Relaxed point defects in GaSe (P63/mmc)

Each is one defect in a periodic cell, named by the atoms that it adds and removes. Nearby atoms may have rearranged, and its site needn't be the most stable one. Unless it was free, the lattice is the bulk crystal's, which may come from another functional.

One interstitial H atom (Ga28HSe28, charge +1), relaxed in r2SCAN+rVV10:
57
Lattice="7.5076 6.5018 0 -1.8769 9.7527 0 0 0 16.1148" pbc="T T T"
Se 0.059 4.322 1.661
Se 3.808 4.321 1.669
Se 1.938 7.57 1.664
Se 5.689 7.571 1.661
Se 0.055 10.824 1.668
Se 3.82 10.819 1.666
Se 5.686 14.078 1.667
Ga 0.044 2.16 2.826
Ga 1.923 5.406 2.826
Ga 5.675 5.409 2.825
Ga 0.053 8.652 2.825
Ga 3.806 8.653 2.826
Ga 1.933 11.904 2.823
Ga 5.686 11.911 2.824
Ga 0.048 2.159 5.261
Ga 1.922 5.407 5.259
Ga 5.676 5.406 5.257
Ga 0.053 8.654 5.26
Ga 3.803 8.652 5.259
Ga 1.932 11.904 5.258
Ga 5.682 11.91 5.258
Se 0.057 4.324 6.424
Se 3.809 4.32 6.416
Se 1.936 7.571 6.425
Se 5.69 7.57 6.421
Se 0.059 10.823 6.422
Se 3.817 10.819 6.421
Se 5.687 14.077 6.418
Se 1.929 11.95 9.648
Se -0.078 2.196 9.655
Se 1.862 5.405 9.712
Se 5.616 5.415 9.712
Se -0.014 8.576 9.655
Se 3.733 8.649 9.709
Se 5.613 11.907 9.736
Ga -0.004 10.822 10.438
Ga 0.003 4.336 10.885
Ga 3.745 4.34 10.881
Ga 1.886 7.564 10.885
Ga 5.612 7.566 10.882
Ga 3.75 10.8 10.882
Ga 5.601 14.077 10.885
H 0.023 10.836 12.119
Ga 0.007 4.337 13.316
Ga 3.747 4.342 13.319
Ga 1.891 7.565 13.32
Ga 5.614 7.556 13.318
Ga 3.747 10.797 13.315
Ga 5.598 14.074 13.316
Ga -0.001 10.83 13.796
Se 1.867 5.405 14.495
Se 5.616 5.408 14.499
Se -0.016 8.576 14.548
Se 3.74 8.648 14.495
Se 5.61 11.901 14.464
Se -0.088 2.198 14.553
Se 1.941 11.959 14.564

One interstitial H atom (Ga28HSe28, charge -1), loosely relaxed in r2SCAN+rVV10:
57
Lattice="7.5076 6.5018 0 -1.8769 9.7527 0 0 0 16.1148" pbc="T T T"
Se 0.017 4.33 1.644
Se 3.774 4.323 1.646
Se 1.898 7.573 1.647
Se 5.652 7.575 1.647
Se 0.015 10.822 1.645
Se 3.77 10.831 1.647
Se 5.649 14.078 1.643
Ga 0.012 2.164 2.809
Ga 1.89 5.405 2.811
Ga 5.642 5.408 2.812
Ga 0.01 8.656 2.809
Ga 3.765 8.663 2.809
Ga 1.88 11.911 2.811
Ga 5.639 11.915 2.811
Ga 0.013 2.163 5.245
Ga 1.896 5.405 5.246
Ga 0.009 8.656 5.244
Ga 3.766 8.661 5.245
Ga 1.88 11.914 5.246
Ga 5.64 11.921 5.247
Ga 5.64 5.411 5.25
Se 0.019 4.331 6.405
Se 3.776 4.323 6.415
Se 1.896 7.574 6.404
Se 5.654 7.581 6.408
Se 0.016 10.822 6.407
Se 3.771 10.829 6.403
Se 5.649 14.084 6.414
Se 3.677 8.666 9.644
Se 0.041 2.156 9.661
Se 1.882 5.411 9.678
Se 5.611 5.501 9.723
Se -0.02 8.646 9.724
Se 1.875 11.924 9.705
Se 5.624 11.941 9.664
Ga -0.044 4.3 10.84
Ga 3.789 4.355 10.822
Ga 0.027 10.834 10.849
Ga 5.553 14.115 10.83
Ga 1.874 7.543 10.854
Ga 3.835 10.779 10.862
Ga 5.613 7.98 11.01
H 5.605 9.629 11.677
Ga -0.008 4.279 13.252
Ga 3.742 4.292 13.268
Ga 1.875 7.529 13.292
Ga 5.612 7.463 13.347
Ga -0.008 10.802 13.283
Ga 3.748 10.785 13.269
Ga 5.603 14.038 13.268
Se -0.028 8.623 14.43
Se 5.625 11.868 14.426
Se -0.013 2.13 14.453
Se 5.608 5.312 14.517
Se 1.873 5.374 14.467
Se 3.723 8.634 14.465
Se 1.845 11.883 14.456

One interstitial H atom (Ga28HSe28, atomic moments summing to 0.6 μB), loosely relaxed in r2SCAN+rVV10:
57
Lattice="7.5076 6.5018 0 -1.8769 9.7527 0 0 0 16.1148" pbc="T T T"
Se 0.027 4.324 1.637
Se 3.783 4.319 1.633
Se 1.904 7.568 1.64
Se 5.658 7.575 1.639
Se 0.026 10.821 1.638
Se 3.78 10.823 1.637
Se 5.655 14.074 1.634
Ga 0.02 2.159 2.802
Ga 1.899 5.4 2.802
Ga 5.649 5.407 2.8
Ga 0.015 8.654 2.8
Ga 3.771 8.658 2.803
Ga 1.893 11.906 2.801
Ga 5.648 11.909 2.8
Ga 0.022 2.16 5.236
Ga 1.902 5.399 5.238
Ga 5.652 5.408 5.237
Ga 0.012 8.655 5.235
Ga 3.77 8.657 5.237
Ga 1.891 11.91 5.237
Ga 5.647 11.915 5.236
Se 0.025 4.327 6.396
Se 3.788 4.322 6.404
Se 1.899 7.569 6.392
Se 5.661 7.576 6.394
Se 0.026 10.82 6.398
Se 3.779 10.827 6.393
Se 5.656 14.078 6.406
Se 3.683 8.675 9.635
Se 0.021 2.182 9.65
Se 1.868 5.43 9.696
Se -0.03 8.667 9.693
Se 1.862 11.944 9.701
Se 5.603 11.944 9.669
Se 5.611 5.517 9.806
Ga -0.033 4.331 10.821
Ga 0.002 10.839 10.847
Ga 3.774 10.807 10.826
Ga 3.748 4.352 10.865
Ga 1.855 7.584 10.855
Ga 5.61 7.858 10.909
Ga 5.606 14.101 10.866
H 5.56 9.399 11.904
Ga -0.038 4.286 13.257
Ga 3.724 4.296 13.292
Ga 1.856 7.544 13.289
Ga -0.001 10.797 13.279
Ga 3.781 10.776 13.268
Ga 5.622 14.049 13.295
Ga 5.616 7.58 13.391
Se 1.844 5.38 14.446
Se 1.864 11.877 14.433
Se 0.011 2.149 14.465
Se 5.604 5.371 14.458
Se -0.023 8.637 14.455
Se 3.705 8.646 14.48
Se 5.617 11.877 14.45

One interstitial F atom (FGa28Se28, charge +1), loosely relaxed in r2SCAN+rVV10:
57
Lattice="7.5076 6.5018 0 -1.8769 9.7527 0 0 0 16.1148" pbc="T T T"
Se 1.997 7.553 1.509
Se 0.022 10.995 1.495
Se 5.539 14.049 1.508
Se 5.649 7.633 1.65
Se 3.773 10.861 1.638
Se 0.012 4.361 1.651
Se 3.78 4.365 1.684
Ga 0.008 8.705 2.102
Ga 0.016 2.186 2.809
Ga 1.872 5.451 2.81
Ga 5.657 5.473 2.811
Ga 3.751 8.713 2.808
Ga 1.894 11.929 2.811
Ga 5.639 11.947 2.809
F 0.027 8.764 4.031
Ga 0.018 2.187 5.248
Ga 1.872 5.453 5.245
Ga 5.656 5.472 5.245
Ga 3.758 8.712 5.247
Ga 1.894 11.939 5.247
Ga 5.644 11.947 5.25
Ga 0.013 8.704 5.963
Se 0.017 4.362 6.409
Se 3.779 4.372 6.378
Se 5.653 7.629 6.406
Se 3.77 10.863 6.416
Se 2.006 7.552 6.548
Se 5.54 14.049 6.548
Se 0.022 10.997 6.56
Se -0.035 2.213 9.7
Se 1.846 5.45 9.695
Se 5.594 5.462 9.688
Se -0.032 8.71 9.704
Se 3.726 8.703 9.702
Se 1.853 11.964 9.694
Se 5.597 11.959 9.707
Ga -0.021 4.377 10.864
Ga 3.735 4.376 10.859
Ga 1.858 7.614 10.859
Ga 5.613 7.621 10.864
Ga -0.019 10.889 10.858
Ga 3.729 10.869 10.863
Ga 5.594 14.13 10.861
Ga -0.021 4.376 13.292
Ga 3.735 4.375 13.29
Ga 1.86 7.616 13.295
Ga 5.612 7.627 13.294
Ga -0.021 10.887 13.293
Ga 3.733 10.864 13.292
Ga 5.596 14.128 13.297
Se -0.03 8.711 14.449
Se 1.854 11.96 14.449
Se -0.031 2.213 14.457
Se 1.849 5.452 14.455
Se 5.593 5.464 14.459
Se 3.724 8.703 14.459
Se 5.597 11.957 14.45

One interstitial F atom (FGa64Se64, charge -1), relaxed in r2SCAN+rVV10:
129
Lattice="15.0153 0 0 7.5076 13.0036 0 0 0 16.1148" pbc="T T T"
Se 1.904 1.089 1.635
Se 13.134 1.094 1.635
Se 15.023 4.346 1.583
Se 7.516 10.818 1.63
Se 11.28 10.834 1.586
Se 18.769 10.831 1.582
Se 5.642 1.074 1.666
Se 9.391 1.073 1.665
Se 3.757 4.34 1.667
Se 7.52 4.336 1.655
Se 11.28 4.337 1.665
Se 5.63 7.589 1.667
Se 9.4 7.589 1.668
Se 13.14 7.582 1.674
Se 16.906 7.58 1.671
Se 15.026 10.843 1.671
Ga 3.753 2.161 2.812
Ga 7.518 2.165 2.812
Ga 11.283 2.158 2.811
Ga 15.028 2.155 2.818
Ga 5.639 5.421 2.813
Ga 9.402 5.421 2.813
Ga 13.186 5.399 2.809
Ga 16.863 5.399 2.808
Ga 7.515 8.686 2.812
Ga 11.272 8.716 2.808
Ga 15.025 8.67 2.813
Ga 18.773 8.714 2.808
Ga 9.374 11.928 2.824
Ga 13.114 11.896 2.809
Ga 16.939 11.895 2.809
Ga 20.67 11.929 2.816
F 7.519 12.998 4.035
Ga 15.027 2.147 5.231
Ga 3.754 2.162 5.243
Ga 7.519 2.164 5.24
Ga 11.282 2.159 5.242
Ga 5.639 5.421 5.241
Ga 9.4 5.423 5.241
Ga 13.185 5.399 5.247
Ga 16.864 5.397 5.246
Ga 7.515 8.683 5.244
Ga 11.272 8.714 5.246
Ga 15.026 8.67 5.242
Ga 18.776 8.715 5.246
Ga 9.378 11.926 5.235
Ga 13.113 11.898 5.247
Ga 16.939 11.897 5.247
Ga 20.675 11.932 5.228
Se 1.905 1.092 6.419
Se 5.643 1.076 6.39
Se 9.391 1.076 6.39
Se 13.131 1.094 6.418
Se 3.759 4.341 6.39
Se 7.519 4.335 6.397
Se 11.276 4.338 6.389
Se 5.629 7.588 6.39
Se 9.401 7.59 6.39
Se 13.14 7.583 6.381
Se 16.909 7.58 6.38
Se 7.514 10.817 6.422
Se 15.024 10.844 6.382
Se 15.022 4.345 6.467
Se 11.282 10.832 6.471
Se 18.77 10.833 6.469
Se 3.752 2.166 9.709
Se 7.506 2.167 9.709
Se 11.26 2.167 9.708
Se 15.014 2.167 9.709
Se 5.629 5.417 9.708
Se 9.383 5.418 9.708
Se 13.135 5.417 9.709
Se 16.893 5.418 9.709
Se 7.507 8.668 9.709
Se 11.26 8.666 9.709
Se 15.013 8.668 9.706
Se 18.768 8.666 9.709
Se 9.384 11.918 9.708
Se 13.138 11.92 9.709
Se 16.889 11.92 9.709
Se 20.644 11.918 9.709
Ga 1.873 1.081 10.869
Ga 5.628 1.083 10.87
Ga 9.383 1.083 10.87
Ga 13.136 1.082 10.87
Ga 3.752 4.333 10.87
Ga 7.505 4.334 10.869
Ga 11.258 4.333 10.87
Ga 15.013 4.334 10.869
Ga 5.629 7.584 10.87
Ga 9.381 7.584 10.87
Ga 13.136 7.584 10.87
Ga 16.889 7.584 10.87
Ga 7.505 10.836 10.869
Ga 11.26 10.835 10.869
Ga 15.012 10.834 10.87
Ga 18.765 10.834 10.869
Ga 1.873 1.081 13.301
Ga 5.628 1.083 13.3
Ga 9.382 1.083 13.3
Ga 13.137 1.081 13.301
Ga 3.752 4.332 13.301
Ga 7.506 4.333 13.301
Ga 11.259 4.333 13.3
Ga 15.013 4.333 13.302
Ga 5.628 7.584 13.3
Ga 9.382 7.584 13.3
Ga 13.137 7.584 13.301
Ga 16.889 7.585 13.301
Ga 7.505 10.836 13.301
Ga 11.259 10.834 13.302
Ga 15.012 10.834 13.301
Ga 18.766 10.835 13.302
Se 3.753 2.167 14.461
Se 7.506 2.167 14.462
Se 11.26 2.167 14.46
Se 15.014 2.167 14.462
Se 5.629 5.418 14.462
Se 9.383 5.418 14.462
Se 13.135 5.418 14.462
Se 16.893 5.418 14.461
Se 7.506 8.668 14.46
Se 11.26 8.666 14.461
Se 15.014 8.669 14.465
Se 18.768 8.667 14.461
Se 9.383 11.919 14.462
Se 13.138 11.921 14.461
Se 16.889 11.921 14.461
Se 20.644 11.918 14.462

One interstitial F atom (FGa64Se64, atomic moments summing to 0.7 μB), relaxed in r2SCAN+rVV10:
129
Lattice="15.0153 0 0 7.5076 13.0036 0 0 0 16.1148" pbc="T T T"
Se 1.906 1.094 1.642
Se 13.135 1.093 1.642
Se 15.028 4.345 1.594
Se 7.522 10.818 1.636
Se 11.282 10.833 1.596
Se 18.771 10.832 1.592
Se 5.645 1.078 1.665
Se 9.394 1.077 1.664
Se 3.762 4.34 1.665
Se 7.52 4.337 1.656
Se 11.28 4.338 1.664
Se 5.634 7.589 1.665
Se 9.402 7.589 1.663
Se 13.143 7.582 1.675
Se 16.911 7.58 1.674
Se 15.028 10.846 1.674
Ga 3.761 2.164 2.81
Ga 7.521 2.167 2.812
Ga 11.281 2.163 2.809
Ga 15.029 2.154 2.818
Ga 5.641 5.422 2.812
Ga 9.403 5.422 2.81
Ga 13.185 5.399 2.808
Ga 16.872 5.4 2.807
Ga 7.52 8.679 2.809
Ga 11.274 8.709 2.807
Ga 15.029 8.67 2.812
Ga 18.779 8.71 2.807
Ga 9.379 11.93 2.822
Ga 13.118 11.901 2.807
Ga 16.939 11.9 2.807
Ga 20.675 11.926 2.816
F 7.523 12.997 4.036
Ga 15.031 2.148 5.233
Ga 3.763 2.165 5.246
Ga 7.519 2.167 5.244
Ga 11.281 2.162 5.244
Ga 5.644 5.421 5.244
Ga 9.404 5.422 5.242
Ga 13.184 5.4 5.248
Ga 16.871 5.399 5.247
Ga 7.519 8.677 5.245
Ga 11.272 8.709 5.247
Ga 15.029 8.669 5.244
Ga 18.782 8.712 5.248
Ga 9.379 11.929 5.236
Ga 13.12 11.901 5.247
Ga 16.941 11.901 5.248
Ga 20.682 11.932 5.231
Se 1.909 1.092 6.413
Se 5.646 1.076 6.392
Se 9.393 1.078 6.39
Se 13.136 1.094 6.411
Se 3.763 4.342 6.389
Se 7.524 4.337 6.399
Se 11.279 4.336 6.39
Se 5.635 7.587 6.391
Se 9.402 7.587 6.39
Se 13.141 7.582 6.379
Se 16.915 7.58 6.378
Se 7.52 10.814 6.416
Se 15.03 10.845 6.38
Se 15.026 4.343 6.458
Se 11.285 10.833 6.458
Se 18.777 10.834 6.46
Se 3.752 2.167 9.712
Se 7.506 2.168 9.71
Se 11.259 2.167 9.711
Se 15.013 2.168 9.71
Se 5.63 5.417 9.709
Se 9.382 5.417 9.708
Se 13.134 5.417 9.711
Se 16.892 5.418 9.711
Se 7.506 8.668 9.712
Se 11.259 8.667 9.711
Se 15.013 8.67 9.709
Se 18.768 8.667 9.711
Se 9.383 11.92 9.71
Se 13.137 11.922 9.711
Se 16.889 11.922 9.711
Se 20.643 11.92 9.71
Ga 1.873 1.082 10.868
Ga 5.629 1.084 10.869
Ga 9.382 1.084 10.869
Ga 13.136 1.083 10.868
Ga 3.752 4.333 10.869
Ga 7.505 4.334 10.868
Ga 11.257 4.334 10.869
Ga 15.012 4.335 10.868
Ga 5.628 7.583 10.868
Ga 9.381 7.582 10.868
Ga 13.136 7.584 10.868
Ga 16.888 7.585 10.868
Ga 7.505 10.836 10.868
Ga 11.26 10.835 10.868
Ga 15.012 10.835 10.868
Ga 18.765 10.835 10.867
Ga 1.873 1.083 13.303
Ga 5.628 1.084 13.302
Ga 9.381 1.084 13.302
Ga 13.136 1.082 13.303
Ga 3.751 4.333 13.302
Ga 7.505 4.334 13.302
Ga 11.257 4.334 13.302
Ga 15.012 4.335 13.303
Ga 5.628 7.584 13.302
Ga 9.381 7.583 13.302
Ga 13.134 7.585 13.302
Ga 16.889 7.584 13.302
Ga 7.504 10.836 13.303
Ga 11.259 10.835 13.303
Ga 15.012 10.835 13.302
Ga 18.766 10.835 13.303
Se 3.752 2.167 14.46
Se 7.506 2.167 14.46
Se 11.26 2.166 14.459
Se 15.013 2.167 14.462
Se 5.629 5.417 14.46
Se 9.382 5.418 14.462
Se 13.135 5.418 14.46
Se 16.892 5.418 14.46
Se 7.506 8.668 14.459
Se 11.258 8.667 14.46
Se 15.013 8.668 14.46
Se 18.768 8.667 14.459
Se 9.383 11.919 14.461
Se 13.137 11.921 14.46
Se 16.89 11.92 14.459
Se 20.644 11.919 14.461

One interstitial Cl atom (ClGa28Se28, charge -1), relaxed in r2SCAN+rVV10:
57
Lattice="7.5076 6.5018 0 -1.8769 9.7527 0 0 0 16.1148" pbc="T T T"
Cl 0 0.001 -0.001
Se 0.009 4.329 1.768
Se 3.766 4.334 1.761
Se 1.886 7.591 1.757
Se 3.769 10.835 1.8
Se 5.552 7.645 1.854
Se 0.1 10.884 1.86
Se 5.631 13.978 1.851
Ga 0.008 2.168 2.914
Ga 1.88 5.421 2.907
Ga 5.628 5.425 2.903
Ga -0.005 8.658 2.9
Ga 3.696 8.696 3.005
Ga 5.635 11.856 3.009
Ga 1.939 11.953 3.003
Ga 0.01 2.177 5.333
Ga 1.884 5.424 5.339
Ga 5.624 5.425 5.325
Ga -0.001 8.667 5.324
Ga 3.711 8.695 5.412
Ga 5.636 11.877 5.416
Ga 1.915 11.951 5.409
Se 0.046 4.321 6.531
Se 3.769 4.375 6.532
Se 1.849 7.574 6.528
Se 5.648 7.592 6.489
Se 0.012 10.831 6.494
Se 5.632 14.099 6.492
Se 3.759 10.841 6.598
Se 1.869 5.418 9.506
Se -0.005 2.161 9.616
Se 5.614 5.425 9.621
Se -0.017 8.666 9.621
Se 3.779 8.679 9.587
Se 1.856 11.883 9.586
Se 5.587 11.938 9.586
Ga 3.708 4.309 10.704
Ga -0.002 4.38 10.696
Ga 1.916 7.56 10.701
Ga 5.633 7.59 10.789
Ga -0.002 10.833 10.787
Ga 3.745 10.833 10.773
Ga 5.62 14.083 10.779
Ga 3.693 4.302 13.109
Ga -0.011 4.399 13.104
Ga 1.936 7.563 13.107
Ga 5.63 7.6 13.213
Ga 0.003 10.834 13.209
Ga 3.746 10.838 13.205
Ga 5.619 14.087 13.198
Se -0.003 2.276 14.26
Se 1.86 5.421 14.306
Se 5.529 5.374 14.254
Se 0.075 8.613 14.255
Se 5.615 11.927 14.348
Se 3.744 8.671 14.359
Se 1.863 11.924 14.356

One interstitial Cl atom (ClGa28Se28, charge +1), loosely relaxed in r2SCAN+rVV10:
57
Lattice="7.5076 6.5018 0 -1.8769 9.7527 0 0 0 16.1148" pbc="T T T"
Se 2.032 7.491 1.337
Se -0.029 11.035 1.376
Se 5.442 13.99 1.367
Se 3.745 4.345 1.728
Se -0.017 4.353 1.691
Se 5.622 7.602 1.686
Ga -0.027 8.672 1.684
Se 3.731 10.833 1.695
Ga 0.011 2.147 2.806
Ga 5.67 5.421 2.807
Ga 1.84 5.504 2.804
Ga 3.668 8.645 2.801
Ga 1.808 11.882 2.808
Ga 5.613 11.984 2.806
Cl 0.109 8.596 4.023
Ga 0.011 2.154 5.246
Ga 5.67 5.423 5.247
Ga 1.808 11.879 5.246
Ga 5.611 11.985 5.248
Ga 1.839 5.505 5.25
Ga 3.67 8.651 5.252
Se 3.744 4.343 6.322
Se -0.019 4.355 6.364
Se 5.624 7.605 6.367
Ga -0.027 8.674 6.379
Se 3.731 10.836 6.364
Se 2.035 7.493 6.715
Se -0.03 11.038 6.677
Se 5.44 13.991 6.686
Se -0.064 2.203 9.699
Se 1.816 5.435 9.715
Se 5.566 5.465 9.707
Se -0.057 8.706 9.719
Se 3.702 8.71 9.71
Se 5.581 11.947 9.708
Se 1.835 11.956 9.71
Ga -0.054 4.357 10.871
Ga 3.709 4.367 10.868
Ga 1.847 7.603 10.863
Ga 5.582 7.627 10.869
Ga -0.049 10.9 10.863
Ga 3.715 10.87 10.87
Ga 5.56 14.111 10.863
Ga -0.052 4.358 13.291
Ga 3.708 4.368 13.295
Ga 1.855 7.603 13.298
Ga 5.577 7.623 13.293
Ga -0.047 10.909 13.301
Ga 3.712 10.869 13.292
Ga 5.558 14.108 13.301
Se 1.816 5.436 14.449
Se -0.054 8.708 14.425
Se -0.072 2.202 14.46
Se 5.564 5.462 14.458
Se 3.704 8.713 14.457
Se 5.578 11.941 14.452
Se 1.839 11.96 14.457

One interstitial Cl atom (ClGa28Se28, atomic moments summing to 0.6 μB), loosely relaxed in r2SCAN+rVV10:
57
Lattice="7.5076 6.5018 0 -1.8769 9.7527 0 0 0 16.1148" pbc="T T T"
Se 2.091 7.459 1.345
Se -0.015 11.063 1.374
Se 5.393 13.983 1.367
Se 3.738 4.332 1.741
Se -0.04 4.38 1.703
Se 5.654 7.616 1.709
Ga -0.015 8.652 1.706
Se 3.724 10.809 1.686
Ga 0.059 2.168 2.81
Ga 5.669 5.421 2.81
Ga 1.844 5.491 2.809
Ga 3.675 8.634 2.806
Ga 1.807 11.866 2.811
Ga 5.567 11.995 2.807
Cl 0.044 8.578 4.044
Ga 0.069 2.173 5.238
Ga 5.664 5.42 5.241
Ga 1.844 5.489 5.245
Ga 3.684 8.626 5.245
Ga 1.806 11.863 5.242
Ga 5.558 11.999 5.247
Se 3.733 4.328 6.302
Se -0.048 4.387 6.34
Se 5.669 7.618 6.331
Ga -0.01 8.644 6.412
Se 3.723 10.8 6.357
Se 2.129 7.442 6.706
Se -0.015 11.088 6.674
Se 5.361 13.975 6.681
Se -0.073 2.206 9.7
Se 1.815 5.442 9.707
Se 5.563 5.468 9.702
Se -0.057 8.711 9.735
Se 3.701 8.717 9.698
Se 5.579 11.945 9.707
Se 1.837 11.964 9.706
Ga -0.051 4.363 10.87
Ga 3.707 4.373 10.867
Ga 1.853 7.608 10.861
Ga 5.573 7.63 10.869
Ga -0.049 10.91 10.862
Ga 3.712 10.87 10.87
Ga 5.555 14.111 10.861
Ga -0.053 4.363 13.292
Ga 3.708 4.371 13.295
Ga 1.848 7.606 13.299
Ga 5.577 7.634 13.295
Ga -0.049 10.906 13.3
Ga 3.714 10.874 13.293
Ga 5.558 14.118 13.299
Se -0.056 8.711 14.43
Se -0.067 2.208 14.464
Se 1.815 5.439 14.451
Se 5.564 5.47 14.458
Se 3.697 8.717 14.458
Se 1.835 11.962 14.456
Se 5.58 11.953 14.453

One interstitial N atom (Ga28NSe28, charge -3), loosely relaxed in r2SCAN+rVV10:
57
Lattice="7.5076 6.5018 0 -1.8769 9.7527 0 0 0 16.1148" pbc="T T T"
Se 0.183 10.962 1.301
Se 5.643 13.862 1.301
Se 0.095 4.147 1.734
Se 2.039 7.501 1.689
Se 3.884 10.767 1.726
Se 3.943 4.308 1.842
Se 5.861 7.445 1.862
Ga -0.017 8.693 2.161
Ga 1.928 5.259 2.768
Ga 3.927 8.594 2.846
Ga 1.923 11.865 2.776
Ga 5.827 11.887 2.753
Ga 0.408 1.501 3.13
Ga 4.51 15.118 3.115
N -1.031 9.254 3.697
Ga 1.824 5.425 5.174
Ga 3.773 8.696 5.24
Ga 1.794 11.867 5.24
Ga 5.656 12.037 5.21
Ga 0.071 2.222 5.412
Ga 5.612 5.324 5.396
Ga -0.341 8.864 5.417
Se 1.735 7.684 6.172
Se 3.785 10.884 6.346
Se 3.668 4.324 6.422
Se -0.022 4.412 6.452
Se 5.612 7.586 6.455
Se 0.047 10.892 6.679
Se 5.578 14.028 6.679
Se 0.199 2.388 9.432
Se 3.488 8.879 9.451
Se 5.61 5.754 9.742
Se 1.888 5.603 9.758
Se -0.089 8.767 9.8
Se 5.59 12.066 9.773
Se 1.883 12.159 9.776
Ga -0.002 4.388 10.8
Ga 3.73 10.883 10.82
Ga -0.029 11.02 10.806
Ga 3.838 4.614 10.917
Ga 1.896 7.757 10.872
Ga 5.593 8.382 10.932
Ga 5.464 14.301 10.918
Ga -0.042 4.238 13.214
Ga 5.396 7.328 13.227
Ga 3.74 10.737 13.238
Ga -0.097 10.891 13.236
Ga 3.809 4.406 13.346
Ga 1.901 7.617 13.305
Ga 5.484 14.116 13.354
Se -0.127 2.118 14.394
Se 1.828 5.413 14.417
Se -0.057 8.692 14.379
Se 1.824 11.905 14.358
Se 5.609 11.87 14.358
Se 3.662 8.707 14.583
Se 5.586 5.237 14.783

One interstitial N atom (Ga28NSe28, charge -1), loosely relaxed in r2SCAN+rVV10:
57
Lattice="7.5076 6.5018 0 -1.8769 9.7527 0 0 0 16.1148" pbc="T T T"
Se 5.511 13.999 1.31
Se -0.028 10.944 1.441
Se 3.632 4.316 1.653
Se -0.05 4.361 1.654
Se 1.772 7.636 1.739
Se 5.626 7.616 1.656
Se 3.729 10.869 1.701
Ga -0.299 8.765 2.508
Ga 5.574 5.331 2.646
Ga 0.051 2.175 2.82
Ga 3.72 8.687 2.811
Ga 5.612 12.032 2.806
Ga 1.779 5.444 2.872
Ga 1.773 11.87 2.853
N -0.936 9.056 4.198
Ga 4.718 15.261 4.797
Ga 3.854 8.639 5.216
Ga 0.166 2.148 5.261
Ga 1.942 5.357 5.289
Ga 1.86 11.964 5.312
Ga 5.675 11.996 5.284
Ga -0.022 8.727 5.772
Se 5.781 7.469 6.212
Se 3.857 4.373 6.312
Se 0.019 4.343 6.405
Se 1.998 7.564 6.418
Se 3.802 10.812 6.353
Se 0.089 10.971 6.7
Se 5.583 13.971 6.738
Se -0.072 2.182 9.704
Se 1.81 5.429 9.688
Se 5.556 5.453 9.702
Se -0.058 8.679 9.744
Se 3.692 8.68 9.671
Se 1.829 11.947 9.712
Se 5.559 11.921 9.73
Ga -0.05 4.346 10.867
Ga 3.696 4.362 10.865
Ga 1.848 7.587 10.865
Ga 5.565 7.613 10.868
Ga 3.687 10.825 10.868
Ga -0.051 10.869 10.865
Ga 5.549 14.101 10.869
Ga -0.056 4.35 13.295
Ga 3.689 4.363 13.296
Ga 1.834 7.596 13.3
Ga 5.558 7.62 13.3
Ga 3.686 10.828 13.295
Ga -0.059 10.864 13.295
Ga 5.551 14.092 13.298
Se -0.069 8.681 14.429
Se 5.555 11.917 14.446
Se -0.073 2.188 14.459
Se 1.804 5.434 14.474
Se 5.553 5.45 14.455
Se 3.681 8.684 14.496
Se 1.818 11.944 14.45

One interstitial N atom (Ga28NSe28, charge +1, atomic moments summing to 1.4 μB), relaxed in r2SCAN+rVV10:
57
Lattice="7.5076 6.5018 0 -1.8769 9.7527 0 0 0 16.1148" pbc="T T T"
Se 0.046 4.373 1.631
Se 1.925 7.612 1.638
Se 5.674 7.614 1.642
Se 0.058 10.862 1.643
Se 3.806 10.868 1.649
Se 5.676 14.119 1.639
Se 3.798 4.367 1.651
Ga 0.043 2.204 2.772
Ga 1.908 5.451 2.805
Ga 5.671 5.451 2.8
Ga 0.041 8.692 2.797
Ga 3.791 8.699 2.799
Ga 1.921 11.953 2.802
Ga 5.674 11.958 2.804
Ga 0.046 2.212 5.199
Ga 1.923 5.444 5.24
Ga 5.679 5.438 5.245
Ga 0.047 8.662 5.228
Ga 3.78 8.704 5.243
Ga 5.669 11.95 5.238
Ga 1.948 11.967 5.236
Se 0.063 10.855 6.338
Se 0.049 4.36 6.393
Se 3.809 4.369 6.413
Se 1.928 7.603 6.412
Se 5.694 7.624 6.372
Se 3.809 10.863 6.408
Se 5.683 14.112 6.409
Se 0.388 1.905 9.062
Se 1.704 5.252 9.749
Se 5.573 5.526 9.73
Se -0.049 8.556 9.688
Se 3.589 8.616 9.699
Se 1.934 11.943 9.68
Se 5.543 11.913 9.706
N 6.815 8.977 10.371
Ga 0.124 10.742 10.794
Ga 3.703 4.356 10.872
Ga 1.786 7.45 10.89
Ga 3.722 10.784 10.883
Ga 5.528 14.089 10.877
Ga -0.221 4.291 11.009
Ga 5.45 7.683 10.963
Ga -0.117 10.843 13.25
Ga 3.668 4.324 13.306
Ga 1.781 7.537 13.322
Ga 3.668 10.802 13.32
Ga 5.52 14.075 13.313
Ga -0.119 4.325 13.438
Ga 5.507 7.573 13.397
Se -0.103 8.677 14.42
Se 1.757 11.894 14.427
Se -0.087 2.126 14.504
Se 1.788 5.39 14.513
Se 5.519 5.394 14.5
Se 3.616 8.657 14.515
Se 5.491 11.927 14.527
